Relaxed surfaces of NbO (Pm-3m)

Miller indices refer to the conventional cell with roughly a = 4.2 Å. A slab's termination, or an adsorbate's site, needn't be the most stable one. Unless it was free, the lattice is the bulk crystal's, which may come from another functional.

A (100) slab (9 Nb and 9 O atoms), relaxed in r2SCAN with the first 9 atoms held:
18
Lattice="4.2175 0 0 0 4.2175 0 0 0 25.3236" pbc="T T F"
O 0 0 5.806
Nb 2.109 0 6.192
Nb 0 2.109 6.192
Nb 2.109 2.109 8.136
O 2.109 0 8.233
O 0 2.109 8.233
O 0 0 10.357
Nb 2.109 0 10.357
Nb 0 2.109 10.357
O 2.109 0 12.45
O 0 2.109 12.45
Nb 2.109 2.109 12.387
O 0 0 14.485
Nb 2.109 0 14.624
Nb 0 2.109 14.624
Nb 2.109 2.109 16.534
O 2.109 0 16.641
O 0 2.109 16.641

A (100) slab (9 Nb and 9 O atoms), relaxed in r2SCAN with the first 9 atoms held:
18
Lattice="4.2175 0 0 0 4.2175 0 0 0 25.3236" pbc="T T F"
O 2.109 0 6.162
O 0 2.109 6.162
Nb 2.109 2.109 6.268
Nb 2.109 0 8.18
Nb 0 2.109 8.18
O 0 0 8.308
O 2.109 0 10.357
O 0 2.109 10.357
Nb 2.109 2.109 10.357
Nb 2.109 0 12.431
Nb 0 2.109 12.431
O 0 0 12.496
O 2.109 0 14.568
O 0 2.109 14.568
Nb 2.109 2.109 14.67
Nb 2.109 0 16.608
Nb 0 2.109 16.608
O 0 0 16.998

A (100) slab with H added as an adsorbate (1 H, 36 Nb and 36 O atoms), relaxed in r2SCAN with the first 36 atoms held:
73
Lattice="8.4349 0 0 0 8.4349 0 0 0 25.3236" pbc="T T F"
O 2.109 0 6.162
O 6.326 0 6.162
O 0 2.109 6.162
O 4.217 2.109 6.162
O 2.109 4.217 6.162
O 6.326 4.217 6.162
O 0 6.326 6.162
O 4.217 6.326 6.162
Nb 2.109 2.109 6.268
Nb 6.326 2.109 6.268
Nb 2.109 6.326 6.268
Nb 6.326 6.326 6.268
Nb 2.109 0 8.18
Nb 6.326 0 8.18
Nb 0 2.109 8.18
Nb 4.217 2.109 8.18
Nb 2.109 4.217 8.18
Nb 6.326 4.217 8.18
Nb 0 6.326 8.18
Nb 4.217 6.326 8.18
O 0 0 8.308
O 4.217 0 8.308
O 0 4.217 8.308
O 4.217 4.217 8.308
O 2.109 0 10.357
O 6.326 0 10.357
O 0 2.109 10.357
Nb 2.109 2.109 10.357
O 4.217 2.109 10.357
Nb 6.326 2.109 10.357
O 2.109 4.217 10.357
O 6.326 4.217 10.357
O 0 6.326 10.357
Nb 2.109 6.326 10.357
O 4.217 6.326 10.357
Nb 6.326 6.326 10.357
Nb 2.107 0.002 12.435
Nb 6.327 0.002 12.435
Nb 0 2.109 12.442
Nb 2.107 4.215 12.435
Nb 6.327 4.215 12.435
Nb 0 6.326 12.434
Nb 4.217 6.326 12.434
O 4.217 0 12.5
Nb 4.217 2.109 12.45
O 0 4.219 12.491
O 4.217 4.218 12.5
O 0 8.434 12.491
O 0 2.109 14.542
O 2.105 0 14.573
O 6.33 0 14.573
O 4.217 2.109 14.565
O 2.105 4.217 14.573
O 6.33 4.217 14.573
O 0 6.326 14.556
O 4.217 6.326 14.579
Nb 2.065 2.109 14.69
Nb 6.37 2.109 14.69
Nb 2.115 6.326 14.67
Nb 6.32 6.326 14.67
Nb 4.217 2.109 16.582
Nb 2.103 4.226 16.61
Nb 6.332 4.226 16.61
Nb 0 6.326 16.589
Nb 4.217 6.326 16.625
Nb 2.103 8.426 16.61
Nb 6.332 8.426 16.61
Nb 0 2.109 16.821
O 4.217 0.014 17.013
O 4.217 4.204 17.013
O 0 4.256 16.977
O 0 8.396 16.977
H 0 2.109 18.633

A (100) slab with H added as an adsorbate (1 H, 36 Nb and 36 O atoms), relaxed in r2SCAN with the first 36 atoms held:
73
Lattice="8.4349 0 0 0 8.4349 0 0 0 25.3236" pbc="T T F"
O 2.109 0 6.162
O 6.326 0 6.162
O 0 2.109 6.162
O 4.217 2.109 6.162
O 2.109 4.217 6.162
O 6.326 4.217 6.162
O 0 6.326 6.162
O 4.217 6.326 6.162
Nb 2.109 2.109 6.268
Nb 6.326 2.109 6.268
Nb 2.109 6.326 6.268
Nb 6.326 6.326 6.268
Nb 2.109 0 8.18
Nb 6.326 0 8.18
Nb 0 2.109 8.18
Nb 4.217 2.109 8.18
Nb 2.109 4.217 8.18
Nb 6.326 4.217 8.18
Nb 0 6.326 8.18
Nb 4.217 6.326 8.18
O 0 0 8.308
O 4.217 0 8.308
O 0 4.217 8.308
O 4.217 4.217 8.308
O 2.109 0 10.357
O 6.326 0 10.357
O 0 2.109 10.357
Nb 2.109 2.109 10.357
O 4.217 2.109 10.357
Nb 6.326 2.109 10.357
O 2.109 4.217 10.357
O 6.326 4.217 10.357
O 0 6.326 10.357
Nb 2.109 6.326 10.357
O 4.217 6.326 10.357
Nb 6.326 6.326 10.357
Nb 2.109 -0.001 12.433
Nb -0.001 2.109 12.433
Nb 4.218 2.109 12.433
Nb 2.109 4.218 12.433
Nb 6.326 4.222 12.437
Nb 4.222 6.326 12.437
Nb 8.431 6.326 12.437
Nb 6.326 8.431 12.437
O 0 0 12.495
O 4.218 0 12.495
O 0 4.218 12.495
O 4.218 4.218 12.495
O 6.326 0.002 14.573
O 4.219 2.109 14.571
O 8.433 2.109 14.571
O 2.109 4.219 14.571
O 6.326 4.216 14.573
O 0.002 6.326 14.573
O 4.216 6.326 14.573
O 2.109 8.433 14.571
Nb 2.109 2.109 14.66
Nb 6.326 2.109 14.668
Nb 2.109 6.326 14.668
Nb 6.326 6.326 14.67
Nb 2.109 0.023 16.615
Nb 6.326 0 16.611
Nb 0.023 2.109 16.615
Nb 4.195 2.109 16.615
Nb 2.109 4.195 16.615
Nb 6.326 4.218 16.611
Nb 0 6.326 16.611
Nb 4.218 6.326 16.611
O 4.222 4.222 16.971
O 8.43 4.222 16.971
O 4.222 8.43 16.971
O 8.43 8.43 16.971
H 2.109 2.109 17.367

A (100) slab (36 Nb and 36 O atoms), relaxed in r2SCAN with the first 36 atoms held:
72
Lattice="8.4349 0 0 0 8.4349 0 0 0 25.3236" pbc="T T F"
O 2.109 0 6.162
O 6.326 0 6.162
O 0 2.109 6.162
O 4.217 2.109 6.162
O 2.109 4.217 6.162
O 6.326 4.217 6.162
O 0 6.326 6.162
O 4.217 6.326 6.162
Nb 2.109 2.109 6.268
Nb 6.326 2.109 6.268
Nb 2.109 6.326 6.268
Nb 6.326 6.326 6.268
Nb 2.109 0 8.18
Nb 6.326 0 8.18
Nb 0 2.109 8.18
Nb 4.217 2.109 8.18
Nb 2.109 4.217 8.18
Nb 6.326 4.217 8.18
Nb 0 6.326 8.18
Nb 4.217 6.326 8.18
O 0 0 8.308
O 4.217 0 8.308
O 0 4.217 8.308
O 4.217 4.217 8.308
O 2.109 0 10.357
O 6.326 0 10.357
O 0 2.109 10.357
Nb 2.109 2.109 10.357
O 4.217 2.109 10.357
Nb 6.326 2.109 10.357
O 2.109 4.217 10.357
O 6.326 4.217 10.357
O 0 6.326 10.357
Nb 2.109 6.326 10.357
O 4.217 6.326 10.357
Nb 6.326 6.326 10.357
Nb 2.109 0 12.434
Nb 6.326 0 12.434
Nb 0 2.109 12.434
Nb 4.217 2.109 12.434
Nb 2.109 4.217 12.434
Nb 6.326 4.217 12.434
Nb 0 6.326 12.434
Nb 4.217 6.326 12.434
O 0 0.001 12.494
O 4.217 0 12.494
O 0 4.217 12.494
O 4.217 4.217 12.494
O 2.11 0 14.571
O 6.325 0 14.571
O 0 2.109 14.57
O 4.217 2.109 14.569
O 2.11 4.218 14.571
O 6.325 4.218 14.571
O 0 6.326 14.57
O 4.217 6.326 14.571
Nb 2.109 2.109 14.664
Nb 6.326 2.109 14.664
Nb 2.109 6.326 14.663
Nb 6.326 6.326 14.663
Nb 2.109 0 16.609
Nb 6.326 0 16.609
Nb 0 2.109 16.609
Nb 4.217 2.109 16.608
Nb 2.109 4.218 16.609
Nb 6.326 4.218 16.609
Nb 0 6.326 16.608
Nb 4.217 6.326 16.609
O 4.217 0 16.989
O 0 4.218 16.989
O 4.217 4.217 16.989
O 0 8.434 16.989
